Rb2ScCl5 (P4/mmm)

Rb2ScCl5 was built from Cs2ScCl5 (P4/mmm; itself a constructed crystal) by replacing Cs by Rb.

Method
We optimised the atoms and lattice with plane-wave r2SCAN in our DFT code, keeping the symmetry. We then ran the hybrid HSE06 (our DFT code) on the result. For comparison we relaxed it with PBEsol (our DFT code).

Computing times, on virtual CPUs of a shared AMD EPYC server
Method | k-points | One run
r2SCAN (our DFT code) | 4×4×6 | 32 s on 1 CPU
PBEsol (our DFT code) | 4×4×6 | 27 s on 1 CPU
r2SCAN+D3(BJ)-ATM+SOC (our DFT code) | 4×4×6 | 33 s on 2 CPUs
SCAN+rVV10 (VASP) | 4×4×6 | not given
HSE06 (our DFT code) | 2×2×3 | 24 s on 1 CPU
N12-SX (VASP) | 2×2×3 | not given
HSE06+BSE (VASP) | 4×4×6 | not given
One run is the wall time to compute the 8-atom cell from scratch, at fixed geometry with those k-points, plus any analysis of its bands, orbitals and charges, which differs between methods. The time of a method with +BSE in its name includes its semilocal bands and screening, but not the run whose gap it borrows.

A machine-learned potential finds that this structure, once disturbed, distorts and gains at least 6 meV per atom.

Structure
The crystal is tetragonal (P4/mmm). Its primitive cell in extended XYZ format, in Å:
8
Lattice="7.264 0 0 0 7.264 0 0 0 4.9661" pbc="T T T"
Cl 0 0 2.483
Cl 1.744 1.744 0
Cl 5.52 5.52 0
Cl 5.52 1.744 0
Cl 1.744 5.52 0
Sc 0 0 0
Rb 0 3.632 2.483
Rb 3.632 0 2.483

Sc has 6 Cl at 2.47 to 2.48 Å.

Properties
Property | r2SCAN | HSE06 | PBEsol
Band gap (eV) | 3.80 | 4.90 | 3.36
Formation energy (eV/atom) | −2.391 | n/a | −2.142
Volume per atom (Å³) | 32.75 | n/a | 31.78
Mean static permittivity | 7.7 | n/a | 9.5
Bulk modulus (GPa) | n/a | n/a | 13
Mean electronic permittivity | 2.52 | n/a | 2.71

In r2SCAN the gap is indirect; the valence edge is mainly Cl p; the conduction edge is mainly Sc d. Excitons were added by the Bethe-Salpeter equation (HSE06+BSE, in VASP), on PBEsol bands moved rigidly to the gap of HSE06. In tests, such excitons' binding energies lay up to 35% above those of published calculations. The ions are held still. In a polar crystal their screening weakens the real binding, at times severalfold if it is well under 1 eV. The equation's k-mesh and limited bands can put its refractive index 5% off, or 10% near the absorption edge. HSE06's gap is often 1 to 3 eV too narrow in a wide-gap crystal, and about 1 eV in a thin film, which puts the excitons too low by as much, and an index up to 15% too high. In HSE06+BSE, the lowest direct exciton's binding energy is 1.75 eV, the lowest bright exciton's energy is 3.48 eV and the mean refractive index at 589 nm is 1.80. The binding energy counts from the smallest direct gap, and that exciton is dark or weak.

Stability
At 0 K, r2SCAN finds no imaginary vibration at the zone centre, though the machine-learned potential PET-OMat-S finds it unstable, with imaginary vibration in a supercell of 64 atoms (down to 39i cm⁻¹).